Relaxed structures from a DFT study of N on S's site in free-standing monolayer SnS (puckered)

They can include metastable forms and reference structures, such as a clean host or a free molecule. Learned potentials proposed many of the starting structures, and made any amorphous part.

A slab (NS49Sn50, charge +2, net moment 1 μB), relaxed in r2SCAN+rVV10:
100
Lattice="19.7938 0 0 0 21.7673 0 0 0 19" pbc="T T F"
S 17.819 2.744 7.599
Sn 0.206 4.49 7.81
Sn 15.677 4.477 7.88
Sn 0.038 0.122 8.092
Sn 4.032 4.335 8.185
Sn 7.885 4.281 8.202
Sn 11.794 4.331 8.176
Sn 3.988 8.707 8.225
Sn 11.875 8.696 8.246
Sn 0.007 8.792 8.157
Sn 15.865 8.788 8.167
Sn 0.015 13.099 8.242
Sn 15.884 21.679 8.235
Sn 7.931 8.724 8.277
Sn 7.946 12.88 8.324
Sn 3.979 13.048 8.264
Sn 11.908 13.048 8.294
Sn 15.848 13.101 8.26
Sn 4.036 17.333 8.278
Sn 11.846 17.349 8.337
Sn 0.059 17.381 8.317
Sn 7.955 17.41 8.347
Sn 3.936 21.664 8.278
Sn 7.927 21.699 8.339
Sn 11.922 0.005 8.388
S 2.008 2.616 8.439
S 17.839 6.987 8.445
Sn 15.815 17.387 8.383
S 13.849 2.621 8.547
S 1.909 6.927 8.565
S 13.945 6.922 8.572
S 2.083 15.542 8.594
S 5.918 2.554 8.677
S 9.875 2.582 8.695
S 9.927 6.944 8.665
S 5.948 6.989 8.664
S 5.93 11.129 8.699
S 9.966 11.151 8.714
S 1.998 11.33 8.665
S 13.881 11.306 8.691
S 17.823 11.343 8.665
S 6.014 15.626 8.73
S 13.808 15.581 8.659
S 17.827 15.644 8.674
S 5.945 19.957 8.743
S 9.884 15.605 8.759
S 9.951 20.031 8.813
S 1.847 20.089 8.84
S 17.916 20.094 8.791
S 13.952 20.08 8.908
Sn 17.978 2.515 9.992
N 19.476 0.988 10.142
S 16.165 4.44 10.439
S 19.593 4.455 10.43
S 16.268 0.833 10.748
S 3.934 4.828 10.726
S 7.895 4.777 10.734
S 11.925 4.809 10.732
S 15.892 9.119 10.721
S 19.78 9.154 10.705
S 3.857 0.413 10.763
S 3.826 8.979 10.801
S 12.039 8.961 10.824
S 7.955 9.077 10.843
S 4.024 13.398 10.797
S 11.878 13.401 10.827
S 0.022 13.51 10.787
S 15.857 13.512 10.806
S 0.152 17.56 10.844
S 3.979 17.774 10.834
S 7.868 0.419 10.864
S 11.91 0.592 10.885
Sn 1.563 2.01 10.94
Sn 17.828 6.438 10.944
S 7.939 13.277 10.868
S 15.76 17.596 10.908
S 11.884 17.785 10.892
S 7.938 17.861 10.891
Sn 13.736 2.52 11.119
Sn 2.137 6.71 11.086
Sn 13.744 6.745 11.09
Sn 1.943 15.32 11.146
Sn 18.475 21.044 11.132
Sn 5.801 2.123 11.228
Sn 5.943 6.498 11.201
Sn 9.817 6.517 11.193
Sn 5.929 10.814 11.236
Sn 1.928 10.905 11.202
Sn 13.946 10.886 11.22
Sn 17.835 10.895 11.201
Sn 13.944 15.319 11.216
Sn 17.838 15.3 11.21
Sn 9.815 2.183 11.261
Sn 9.934 10.832 11.251
Sn 5.955 15.1 11.256
Sn 9.933 15.094 11.281
Sn 1.951 19.377 11.332
Sn 5.934 19.579 11.291
Sn 9.912 19.563 11.344
Sn 13.943 19.374 11.401

A slab (NS49Sn50, net moment 1 μB), relaxed in r2SCAN+rVV10:
100
Lattice="19.7938 0 0 0 21.7673 0 0 0 19" pbc="T T F"
Sn 3.976 0.04 8.002
Sn 7.922 -0.002 8.022
Sn 11.879 -0.001 8.022
Sn 15.823 0.038 8.001
Sn 0.003 4.303 7.996
Sn 3.944 4.324 8.033
Sn 7.911 4.334 8.047
Sn 11.886 4.334 8.047
Sn 15.852 4.325 8.031
Sn 0.003 8.69 8.044
Sn 3.957 8.688 8.042
Sn 7.92 8.685 8.048
Sn 11.878 8.685 8.048
Sn 15.841 8.689 8.042
Sn 0.003 13.038 8.037
Sn 3.965 13.046 8.04
Sn 15.835 13.046 8.039
Sn 7.917 13.072 8.048
Sn 11.881 13.072 8.048
Sn 0.003 17.382 8.003
Sn 3.939 17.428 8.036
Sn 7.918 17.443 8.032
Sn 11.882 17.441 8.029
Sn 15.862 17.428 8.035
Sn 0.001 0.132 8.422
S 1.97 2.57 8.449
S 17.828 2.573 8.447
S 5.939 20.028 8.427
S 13.86 20.028 8.427
S 1.903 20.139 8.419
S 17.897 20.138 8.417
S 5.92 2.591 8.464
S 9.899 2.607 8.466
S 13.878 2.591 8.462
S 9.899 6.941 8.472
S 1.981 6.961 8.473
S 5.942 6.958 8.468
S 13.857 6.959 8.467
S 17.818 6.962 8.471
S 1.987 11.317 8.474
S 5.952 11.323 8.477
S 13.847 11.323 8.476
S 17.813 11.316 8.474
S 9.899 11.352 8.472
S 1.984 15.662 8.454
S 5.907 15.726 8.465
S 9.9 15.697 8.46
S 13.894 15.725 8.464
S 17.817 15.663 8.455
S 9.9 20.031 8.458
N -0.001 0.753 10.379
S 3.926 0.382 10.527
S 15.873 0.381 10.525
S 0.003 4.746 10.526
S 0.003 17.857 10.524
S 7.902 0.435 10.551
S 11.898 0.436 10.551
S 3.953 4.76 10.56
S 7.91 4.764 10.575
S 11.889 4.763 10.575
S 15.845 4.76 10.558
S 0.003 9.139 10.572
S 3.966 9.136 10.571
S 7.931 9.139 10.575
S 11.868 9.139 10.575
S 15.833 9.135 10.572
S 0.003 13.495 10.567
S 3.965 13.504 10.567
S 7.909 13.542 10.574
S 11.89 13.542 10.574
S 15.835 13.503 10.567
S 3.894 17.937 10.56
S 7.906 17.877 10.557
S 11.893 17.876 10.555
S 15.906 17.936 10.56
Sn 1.698 1.933 10.981
Sn 18.098 1.936 10.977
Sn 5.868 2.144 10.994
Sn 13.932 2.145 10.992
Sn 9.9 2.155 10.994
Sn 1.974 6.469 10.998
Sn 5.917 6.492 10.997
Sn 9.899 6.494 11.001
Sn 13.881 6.493 10.996
Sn 17.824 6.468 10.996
Sn 1.983 10.864 11.004
Sn 5.941 10.867 11.003
Sn 9.899 10.876 10.998
Sn 13.858 10.867 11.003
Sn 17.816 10.863 11.004
Sn 1.979 15.229 10.986
Sn 17.821 15.228 10.987
Sn 5.932 15.255 10.993
Sn 9.9 15.281 10.989
Sn 13.868 15.255 10.992
Sn 1.937 19.639 10.959
Sn 9.9 19.597 10.991
Sn 13.877 19.647 10.967
Sn 17.863 19.64 10.958
Sn 5.921 19.65 10.968

A slab (NS49Sn50, net moment 1 μB), relaxed in r2SCAN+rVV10:
100
Lattice="19.7938 0 0 0 21.7673 0 0 0 19" pbc="T T F"
Sn 3.98 0.044 7.99
Sn 7.925 0.001 8.009
Sn 11.88 0.001 8.009
Sn 15.825 0.043 7.988
Sn 0.006 4.31 7.993
Sn 3.948 4.328 8.028
Sn 7.914 4.338 8.043
Sn 11.89 4.339 8.043
Sn 15.854 4.332 8.027
Sn 0.006 8.695 8.05
Sn 0.005 13.043 8.044
Sn 3.968 13.048 8.045
Sn 15.836 13.048 8.045
Sn 0.005 17.384 7.998
Sn 3.939 17.432 8.028
Sn 7.919 17.447 8.022
Sn 11.885 17.447 8.021
Sn 15.866 17.431 8.028
Sn 3.961 8.697 8.051
Sn 7.923 8.69 8.056
Sn 11.879 8.692 8.056
Sn 15.843 8.698 8.051
Sn 7.919 13.079 8.054
Sn 11.884 13.079 8.054
Sn 0.006 0.141 8.412
S 1.973 2.575 8.441
S 17.829 2.579 8.438
S 5.941 20.032 8.415
S 9.903 20.035 8.447
S 13.864 20.032 8.414
S 1.903 20.148 8.407
S 17.901 20.147 8.406
S 5.922 2.595 8.458
S 9.902 2.612 8.458
S 13.882 2.597 8.456
S 9.902 6.944 8.477
S 1.984 6.966 8.476
S 5.945 6.965 8.472
S 13.858 6.966 8.472
S 17.82 6.966 8.475
S 1.989 11.319 8.482
S 5.955 11.325 8.484
S 13.849 11.324 8.484
S 17.815 11.319 8.482
S 9.902 11.362 8.481
S 1.985 15.664 8.452
S 5.906 15.733 8.461
S 9.902 15.701 8.454
S 13.898 15.732 8.461
S 17.819 15.664 8.452
N 0.003 0.759 10.369
S 3.928 0.383 10.515
S 7.904 0.438 10.539
S 11.902 0.438 10.538
S 15.876 0.383 10.514
S 0.005 4.745 10.524
S 0.005 17.866 10.516
S 7.907 17.885 10.546
S 11.898 17.885 10.546
S 3.956 4.758 10.557
S 7.912 4.761 10.573
S 11.892 4.762 10.573
S 15.847 4.761 10.555
S 0.005 9.142 10.58
S 3.969 9.138 10.582
S 7.935 9.144 10.584
S 11.868 9.144 10.584
S 15.835 9.138 10.582
S 0.005 13.503 10.572
S 3.967 13.512 10.571
S 15.837 13.512 10.57
S 7.909 13.557 10.578
S 11.895 13.556 10.578
S 3.893 17.949 10.551
S 15.911 17.948 10.551
Sn 1.937 19.652 10.949
Sn 17.866 19.652 10.948
Sn 1.7 1.936 10.972
Sn 18.1 1.939 10.969
Sn 5.87 2.144 10.987
Sn 13.935 2.146 10.985
Sn 9.903 2.155 10.985
Sn 1.978 6.468 10.998
Sn 5.919 6.489 10.999
Sn 9.902 6.489 11.004
Sn 13.884 6.491 10.999
Sn 17.827 6.469 10.998
Sn 1.985 10.867 11.012
Sn 5.945 10.871 11.01
Sn 9.901 10.881 11.006
Sn 13.859 10.871 11.01
Sn 17.819 10.866 11.012
Sn 1.981 15.239 10.986
Sn 17.823 15.239 10.986
Sn 5.932 15.268 10.992
Sn 9.902 15.299 10.985
Sn 13.872 15.268 10.991
Sn 9.903 19.604 10.981
Sn 5.922 19.661 10.957
Sn 13.883 19.66 10.957

A slab (NS49Sn50, net moment 1 μB), relaxed in r2SCAN+rVV10:
100
Lattice="19.7938 0 0 0 21.7673 0 0 0 19" pbc="T T F"
Sn 3.972 0.041 7.99
Sn 15.82 0.039 7.993
Sn -0.001 4.309 7.995
Sn 3.943 4.326 8.029
Sn 7.909 4.334 8.044
Sn 11.885 4.333 8.045
Sn 15.848 4.326 8.031
Sn -0.001 8.69 8.049
Sn 3.956 8.693 8.048
Sn 0 13.038 8.041
Sn 3.963 13.044 8.04
Sn 15.831 13.043 8.043
Sn 7.915 13.074 8.048
Sn 11.88 13.074 8.049
Sn 0 17.381 7.998
Sn 3.933 17.429 8.026
Sn 7.914 17.444 8.018
Sn 11.881 17.443 8.019
Sn 15.862 17.428 8.028
Sn 7.918 21.765 8.009
Sn 11.876 21.764 8.011
Sn 7.918 8.685 8.053
Sn 11.874 8.684 8.054
Sn 15.837 8.693 8.05
Sn 0 0.137 8.416
S 1.967 2.574 8.441
S 17.825 2.574 8.44
S 1.98 15.661 8.45
S 9.897 15.698 8.448
S 5.934 20.028 8.414
S 9.897 20.031 8.446
S 13.859 20.027 8.416
S 1.897 20.145 8.41
S 17.898 20.144 8.41
S 5.915 2.593 8.458
S 9.896 2.607 8.46
S 13.877 2.591 8.461
S 9.895 6.939 8.477
S 1.979 6.962 8.476
S 5.939 6.96 8.471
S 13.853 6.96 8.473
S 17.814 6.962 8.476
S 1.985 11.314 8.478
S 5.95 11.32 8.478
S 13.844 11.319 8.481
S 17.811 11.314 8.48
S 9.897 11.358 8.476
S 5.899 15.729 8.455
S 13.895 15.727 8.459
S 17.815 15.659 8.45
N 0 0.759 10.373
S 3.921 0.38 10.516
S 7.896 0.432 10.539
S 11.895 0.432 10.541
S 15.871 0.378 10.519
S 0 4.742 10.527
S 0.001 17.861 10.517
S 3.888 17.944 10.549
S 7.901 17.879 10.543
S 11.892 17.879 10.544
S 3.951 4.757 10.558
S 7.905 4.757 10.573
S 11.885 4.757 10.574
S 15.841 4.756 10.559
S 0.001 9.139 10.579
S 3.964 9.135 10.579
S 7.929 9.141 10.58
S 11.862 9.141 10.582
S 15.83 9.134 10.581
S 0.002 13.497 10.569
S 3.963 13.508 10.565
S 15.832 13.507 10.568
S 7.903 13.553 10.572
S 11.889 13.551 10.573
S 15.907 17.942 10.551
Sn 1.697 1.936 10.973
Sn 18.095 1.936 10.971
Sn 5.863 2.14 10.988
Sn 9.896 2.149 10.987
Sn 13.928 2.139 10.991
Sn 1.973 6.466 10.998
Sn 5.915 6.486 10.998
Sn 9.896 6.485 11.004
Sn 13.877 6.486 11
Sn 17.82 6.466 10.999
Sn 1.981 10.864 11.008
Sn 5.94 10.869 11.005
Sn 9.896 10.879 11.002
Sn 13.853 10.868 11.007
Sn 17.814 10.863 11.01
Sn 1.977 15.234 10.984
Sn 17.818 15.233 10.984
Sn 5.927 15.265 10.986
Sn 9.897 15.295 10.98
Sn 13.866 15.263 10.989
Sn 1.934 19.646 10.951
Sn 9.896 19.598 10.98
Sn 17.862 19.645 10.951
Sn 5.917 19.656 10.956
Sn 13.876 19.654 10.958

A slab (NS49Sn50, charge +1), relaxed in r2SCAN+rVV10:
100
Lattice="19.7938 0 0 0 21.7673 0 0 0 19" pbc="T T F"
S 17.822 2.758 7.584
Sn 0.218 4.507 7.816
Sn 15.674 4.482 7.875
Sn 0.052 0.113 8.069
Sn 7.882 4.303 8.207
Sn 4.03 4.36 8.197
Sn 11.795 4.352 8.18
Sn 3.982 8.711 8.233
Sn 11.881 8.685 8.246
Sn 0.003 8.801 8.176
Sn 15.865 8.794 8.181
Sn 15.88 21.672 8.234
Sn 7.931 8.717 8.261
Sn 7.945 12.867 8.35
Sn 0.008 13.116 8.302
Sn 3.972 13.059 8.312
Sn 11.91 13.057 8.33
Sn 15.847 13.116 8.314
Sn 3.934 21.644 8.264
Sn 7.925 21.693 8.313
S 2.012 2.643 8.446
Sn 4.021 17.314 8.352
Sn 11.853 17.337 8.398
Sn 0.057 17.354 8.416
Sn 7.948 17.402 8.397
Sn 11.917 21.763 8.373
S 13.852 2.632 8.541
S 17.838 6.995 8.46
Sn 15.823 17.377 8.481
S 1.896 6.925 8.589
S 13.956 6.918 8.59
S 5.914 2.578 8.667
S 9.875 2.61 8.683
S 9.937 6.93 8.666
S 5.94 6.994 8.673
S 5.937 11.109 8.697
S 9.969 11.146 8.714
S 1.996 11.334 8.689
S 13.875 11.307 8.705
S 17.819 11.341 8.691
S 2.097 15.518 8.715
S 6.013 15.619 8.791
S 9.878 15.602 8.807
S 13.804 15.577 8.756
S 17.821 15.626 8.797
S 5.949 19.955 8.754
S 9.946 20.029 8.819
S 17.921 20.093 8.776
S 1.848 20.075 8.855
S 13.947 20.077 8.921
Sn 17.987 2.509 9.971
N 19.485 0.984 10.118
S 16.164 4.437 10.429
S 19.589 4.454 10.43
S 3.857 0.426 10.741
S 16.281 0.837 10.741
S 3.935 4.839 10.736
S 7.891 4.786 10.734
S 11.931 4.808 10.733
S 15.885 9.122 10.732
S 19.779 9.157 10.721
S 7.869 0.439 10.83
S 3.823 8.98 10.803
S 12.036 8.952 10.818
S 7.965 9.066 10.82
S 4.056 13.344 10.838
S 0.022 13.473 10.844
S 11.901 0.606 10.864
Sn 1.562 1.999 10.932
Sn 17.825 6.429 10.948
S 7.941 13.247 10.892
S 11.862 13.379 10.856
S 15.839 13.474 10.856
S 0.165 17.554 10.932
S 3.991 17.796 10.889
S 11.865 17.799 10.938
S 7.936 17.874 10.927
S 15.745 17.605 10.994
Sn 13.731 2.526 11.103
Sn 2.141 6.724 11.104
Sn 13.743 6.749 11.103
Sn 18.484 21.036 11.108
Sn 5.803 2.134 11.209
Sn 9.81 2.198 11.241
Sn 5.943 6.512 11.208
Sn 9.815 6.527 11.192
Sn 5.929 10.818 11.23
Sn 9.933 10.822 11.246
Sn 1.922 10.915 11.216
Sn 13.942 10.892 11.225
Sn 17.831 10.9 11.216
Sn 5.955 15.063 11.307
Sn 9.931 15.07 11.32
Sn 1.931 15.303 11.282
Sn 13.94 15.3 11.321
Sn 17.83 15.251 11.337
Sn 1.951 19.391 11.347
Sn 5.936 19.599 11.299
Sn 9.904 19.583 11.348
Sn 13.93 19.388 11.416

A slab (NS49Sn50, charge +1), relaxed in r2SCAN+rVV10:
100
Lattice="19.7938 0 0 0 21.7673 0 0 0 19" pbc="T T F"
Sn 7.912 0.005 7.944
Sn 11.872 8.612 7.9
Sn 0.029 8.682 7.927
Sn 3.947 8.652 7.919
Sn 7.882 8.656 7.893
Sn 15.896 8.697 7.92
Sn 0.003 13.01 7.881
Sn 3.96 13.018 7.86
Sn 7.927 13.019 7.857
Sn 15.836 13.023 7.872
Sn 11.892 13.057 7.852
Sn 3.911 17.421 7.876
Sn 15.866 17.426 7.906
Sn 19.779 17.374 7.91
Sn 7.908 17.476 7.868
Sn 11.88 17.469 7.886
Sn 11.877 21.764 7.943
Sn 15.806 0.119 8.001
Sn 3.981 0.187 7.981
Sn 0.086 4.248 7.971
Sn 3.951 4.301 8.025
Sn 7.901 4.317 7.982
Sn 11.804 4.334 7.973
Sn 15.682 4.544 8.038
S 18.163 2.211 8.311
S 13.964 6.803 8.326
S 1.989 11.293 8.331
S 5.95 11.288 8.304
S 9.933 11.284 8.258
S 13.843 11.306 8.304
S 17.806 11.275 8.325
S 1.962 15.644 8.308
S 17.819 15.647 8.322
S 5.882 15.745 8.274
S 9.886 15.722 8.274
S 13.907 15.737 8.293
S 5.895 20.077 8.331
S 1.74 20.397 8.316
S 9.875 2.586 8.424
S 13.864 2.684 8.42
S 1.976 6.922 8.393
S 5.924 6.916 8.369
S 9.884 6.928 8.356
S 17.836 6.974 8.391
S 9.902 20.038 8.361
S 13.873 20.043 8.358
S 17.955 20.274 8.433
S 1.971 2.506 8.523
S 5.915 2.579 8.46
Sn 19.712 0.244 8.819
S 3.967 9.126 10.445
S 7.933 9.143 10.416
S 11.919 9.062 10.407
S 15.818 9.133 10.445
S -0.002 13.458 10.417
S 3.976 13.484 10.389
S 7.916 13.512 10.378
S 11.88 13.546 10.376
S 15.824 13.474 10.403
S 0 17.849 10.44
S 11.892 17.847 10.428
S 7.884 17.87 10.405
S 15.903 17.913 10.438
S 3.834 17.971 10.389
S 3.932 0.39 10.537
S 7.902 0.405 10.494
S 11.912 0.436 10.479
S 15.869 0.445 10.534
S 15.898 4.742 10.548
S 19.779 4.744 10.495
S 3.96 4.777 10.537
S 7.91 4.777 10.504
S 11.862 4.8 10.502
S 0.013 9.15 10.455
N 0.056 0.82 10.743
Sn 9.925 10.844 10.793
Sn 5.938 10.881 10.845
Sn 13.859 10.874 10.839
Sn 1.98 15.196 10.842
Sn 5.942 15.234 10.804
Sn 13.857 15.244 10.826
Sn 9.894 15.287 10.803
Sn 1.98 6.495 10.932
Sn 5.93 6.519 10.92
Sn 9.878 6.526 10.915
Sn 13.87 6.496 10.909
Sn 17.848 6.519 10.93
Sn 1.994 10.874 10.875
Sn 17.818 10.873 10.869
Sn 17.811 15.185 10.855
Sn 5.903 19.645 10.86
Sn 9.887 19.558 10.891
Sn 13.857 19.63 10.886
Sn 1.912 19.655 10.88
Sn 5.905 2.122 11
Sn 9.901 2.125 10.954
Sn 18.097 2.062 11.045
Sn 13.908 2.171 10.965
Sn 17.83 19.563 10.963
Sn 1.798 2.018 11.148

A slab (NS49Sn50, charge +1), relaxed in r2SCAN+rVV10:
100
Lattice="19.7938 0 0 0 21.7673 0 0 0 19" pbc="T T F"
Sn 7.918 -0.002 7.938
Sn 11.886 0.004 7.942
Sn 7.93 8.621 7.899
Sn 3.9 8.7 7.916
Sn 11.919 8.651 7.891
Sn 15.853 8.657 7.918
Sn 19.767 8.688 7.922
Sn -0.002 13.013 7.884
Sn 3.96 13.025 7.873
Sn 11.871 13.026 7.858
Sn 15.834 13.02 7.864
Sn 7.906 13.058 7.853
Sn 0.015 17.373 7.908
Sn 3.928 17.431 7.903
Sn 15.884 17.422 7.878
Sn 7.913 17.472 7.884
Sn 11.886 17.474 7.87
Sn 3.983 0.125 7.992
Sn 15.821 0.178 7.981
Sn 19.722 4.246 7.965
Sn 7.993 4.335 7.967
Sn 11.898 4.32 7.979
Sn 15.853 4.292 8.022
Sn 4.123 4.554 8.027
S 1.644 2.216 8.314
S 5.835 6.809 8.322
S 1.991 11.279 8.327
S 5.954 11.306 8.303
S 9.867 11.288 8.257
S 13.844 11.293 8.306
S 17.806 11.296 8.334
S 1.978 15.648 8.32
S 17.834 15.645 8.309
S 5.886 15.742 8.292
S 9.906 15.723 8.274
S 13.913 15.746 8.276
S 5.92 20.047 8.349
S 13.901 20.073 8.33
S 18.052 20.386 8.32
S 9.923 2.588 8.418
S 5.933 2.686 8.414
S 9.914 6.928 8.352
S 13.88 6.91 8.361
S 17.821 6.931 8.389
S 1.959 6.976 8.385
S 9.894 20.04 8.357
S 1.831 20.284 8.425
S 17.845 2.485 8.516
S 13.885 2.58 8.456
Sn 0.07 0.256 8.81
S 3.979 9.133 10.443
S 7.882 9.067 10.406
S 11.867 9.136 10.414
S 15.826 9.13 10.445
S 0.004 13.463 10.419
S 3.973 13.477 10.403
S 7.915 13.546 10.376
S 11.878 13.518 10.379
S 15.82 13.485 10.392
S 0.004 17.849 10.437
S 3.888 17.923 10.433
S 7.901 17.852 10.424
S 11.909 17.868 10.405
S 15.96 17.969 10.391
S 3.931 0.442 10.526
S 7.885 0.437 10.473
S 11.896 0.407 10.491
S 15.867 0.388 10.537
S 0.02 4.749 10.488
S 3.901 4.751 10.54
S 7.935 4.799 10.496
S 11.888 4.777 10.502
S 15.846 4.768 10.532
S 19.783 9.151 10.453
N 19.752 0.816 10.742
Sn 9.878 10.842 10.792
Sn 5.937 10.876 10.837
Sn 13.858 10.879 10.847
Sn 5.938 15.246 10.825
Sn 13.855 15.236 10.806
Sn 17.816 15.198 10.844
Sn 9.9 15.289 10.803
Sn 9.898 2.129 10.947
Sn 1.95 6.528 10.924
Sn 5.928 6.497 10.906
Sn 9.92 6.525 10.911
Sn 13.875 6.513 10.912
Sn 17.822 6.496 10.926
Sn 1.978 10.872 10.869
Sn 17.801 10.874 10.876
Sn 1.985 15.191 10.853
Sn 5.935 19.637 10.877
Sn 9.907 19.561 10.887
Sn 13.891 19.645 10.86
Sn 17.883 19.651 10.882
Sn 1.711 2.058 11.041
Sn 13.896 2.123 10.997
Sn 5.891 2.173 10.957
Sn 1.96 19.577 10.955
Sn 18.01 2.017 11.147

A slab (NS49Sn50, charge +1, net moment 2 μB), relaxed in r2SCAN+rVV10:
100
Lattice="19.7938 0 0 0 21.7673 0 0 0 19" pbc="T T F"
Sn 7.92 0.013 7.983
Sn 11.878 0.012 7.984
Sn 3.976 0.054 7.964
Sn 15.823 0.053 7.965
Sn 0.002 4.343 8.026
Sn 0.001 8.681 8.024
Sn 3.956 8.682 8.025
Sn 7.919 8.675 8.03
Sn 11.879 8.673 8.03
Sn 15.84 8.682 8.027
Sn 0.001 13.052 7.988
Sn 3.964 13.056 7.991
Sn 7.918 13.081 7.997
Sn 11.88 13.082 7.998
Sn 15.832 13.056 7.991
Sn 0.002 17.396 7.982
Sn 3.936 17.442 8.017
Sn 15.862 17.442 8.018
Sn 7.915 17.462 8.015
Sn 11.882 17.462 8.015
Sn 3.947 4.358 8.074
Sn 7.914 4.367 8.081
Sn 11.884 4.367 8.081
Sn 15.852 4.356 8.074
Sn 0.003 0.148 8.41
S 1.966 2.6 8.437
S 17.832 2.599 8.437
S 1.986 11.322 8.418
S 5.952 11.326 8.42
S 13.845 11.328 8.422
S 17.81 11.322 8.419
S 9.899 11.359 8.417
S 1.983 15.675 8.431
S 5.905 15.745 8.442
S 9.898 15.72 8.435
S 13.892 15.746 8.442
S 17.815 15.676 8.431
S 5.936 20.04 8.391
S 9.899 20.043 8.419
S 13.862 20.039 8.391
S 1.901 20.156 8.387
S 17.899 20.156 8.387
S 5.92 2.625 8.465
S 9.899 2.634 8.469
S 13.878 2.623 8.466
S 9.899 6.936 8.494
S 1.98 6.957 8.493
S 5.939 6.952 8.489
S 13.859 6.951 8.491
S 17.816 6.957 8.494
N 0.002 0.773 10.369
S 3.923 0.394 10.498
S 7.898 0.443 10.522
S 11.9 0.442 10.523
S 15.875 0.393 10.499
S 0.002 13.494 10.528
S 3.965 13.502 10.527
S 7.908 13.545 10.532
S 11.888 13.546 10.533
S 15.832 13.504 10.527
S 0.003 17.873 10.506
S 7.903 17.901 10.543
S 11.894 17.9 10.543
S 3.893 17.955 10.544
S 15.905 17.954 10.545
S 0.001 4.752 10.563
S 3.953 4.768 10.603
S 7.91 4.77 10.613
S 11.888 4.77 10.614
S 15.844 4.767 10.603
S 0.001 9.166 10.552
S 3.965 9.162 10.554
S 7.929 9.163 10.556
S 11.868 9.163 10.556
S 15.831 9.163 10.556
Sn 9.899 10.902 10.947
Sn 1.937 19.659 10.934
Sn 5.917 19.675 10.937
Sn 13.881 19.674 10.937
Sn 17.862 19.659 10.934
Sn 1.704 1.947 10.973
Sn 18.094 1.946 10.973
Sn 5.866 2.145 10.996
Sn 13.932 2.145 10.996
Sn 9.899 2.153 10.996
Sn 1.974 6.484 11.03
Sn 5.92 6.505 11.031
Sn 9.899 6.505 11.036
Sn 13.878 6.503 11.033
Sn 17.823 6.483 11.031
Sn 1.982 10.894 10.951
Sn 5.941 10.898 10.951
Sn 13.855 10.899 10.952
Sn 17.815 10.895 10.952
Sn 1.977 15.231 10.966
Sn 17.82 15.232 10.966
Sn 5.931 15.256 10.973
Sn 9.898 15.287 10.967
Sn 13.867 15.257 10.974
Sn 9.899 19.622 10.958

A slab (NS49Sn50, charge +2, net moment 1 μB), relaxed in HSE06:
100
Lattice="19.8228 0 0 0 22.1929 0 0 0 19" pbc="T T F"
S 17.847 2.847 7.588
Sn 0.227 4.611 7.847
Sn 15.669 4.565 7.89
Sn 0.085 0.225 8.055
Sn 11.759 4.443 8.244
Sn 0.001 8.931 8.186
Sn 15.872 8.913 8.18
Sn 15.876 0.013 8.26
Sn 7.87 4.369 8.308
Sn 4.071 4.484 8.276
Sn 3.988 8.904 8.299
Sn 7.941 8.94 8.338
Sn 11.879 8.85 8.296
Sn 3.974 13.327 8.349
Sn 15.848 13.35 8.259
Sn 0.001 13.37 8.258
S 17.824 16.039 8.349
Sn 4.063 17.665 8.34
Sn 0.136 17.765 8.264
Sn 15.745 17.779 8.31
Sn 3.923 22.057 8.327
Sn 7.955 13.127 8.385
Sn 11.922 13.318 8.358
Sn 7.955 17.746 8.445
Sn 11.821 17.698 8.393
Sn 7.923 22.133 8.401
Sn 11.935 0.012 8.476
S 2.048 2.788 8.461
S 17.855 7.139 8.45
S 13.812 2.748 8.561
S 1.907 7.086 8.593
S 13.945 7.064 8.568
S 17.833 11.616 8.624
S 2.088 15.9 8.608
S 13.803 15.955 8.646
S 5.906 2.646 8.742
S 9.858 2.673 8.742
S 9.926 7.128 8.71
S 5.955 7.22 8.721
S 5.927 11.381 8.706
S 9.996 11.418 8.725
S 1.959 11.624 8.705
S 13.91 11.578 8.719
S 17.949 20.686 8.681
S 9.883 15.941 8.813
S 6.026 15.954 8.797
S 5.942 20.374 8.766
S 1.809 20.483 8.841
S 9.962 20.471 8.854
S 14.002 20.519 8.972
Sn 18.032 2.595 9.963
N 19.54 1.087 10.106
S 16.169 4.54 10.427
S 19.572 4.529 10.462
S 15.916 9.302 10.727
S 19.777 9.359 10.724
S 3.809 0.423 10.803
S 16.36 0.958 10.781
S 7.893 4.926 10.826
S 11.924 4.949 10.799
S 3.962 5.034 10.811
S 15.946 13.932 10.801
S 19.715 13.944 10.801
Sn 17.822 15.704 10.792
S 0.043 17.857 10.804
S 15.893 17.903 10.844
S 7.854 0.442 10.927
Sn 1.57 2.095 10.935
Sn 17.817 6.517 10.936
S 12.08 9.146 10.871
S 3.785 9.203 10.874
S 7.974 9.356 10.899
S 7.949 13.521 10.93
S 4.013 13.687 10.863
S 11.92 13.727 10.876
S 3.948 18.158 10.881
S 11.918 18.167 10.94
S 11.916 0.674 10.957
S 7.943 18.266 10.969
Sn 18.539 21.557 11.044
Sn 13.72 2.632 11.124
Sn 2.157 6.908 11.116
Sn 13.761 6.873 11.085
Sn 17.839 11.104 11.147
Sn 9.821 6.662 11.228
Sn 13.959 11.026 11.22
Sn 1.904 11.086 11.213
Sn 5.955 11.107 11.239
Sn 1.904 15.7 11.181
Sn 13.941 15.666 11.213
Sn 5.774 2.125 11.27
Sn 9.792 2.227 11.297
Sn 5.967 6.684 11.254
Sn 9.945 11.078 11.254
Sn 5.947 15.358 11.31
Sn 9.944 15.37 11.321
Sn 1.888 19.727 11.302
Sn 5.92 19.972 11.303
Sn 14.019 19.683 11.412
Sn 9.921 19.959 11.369
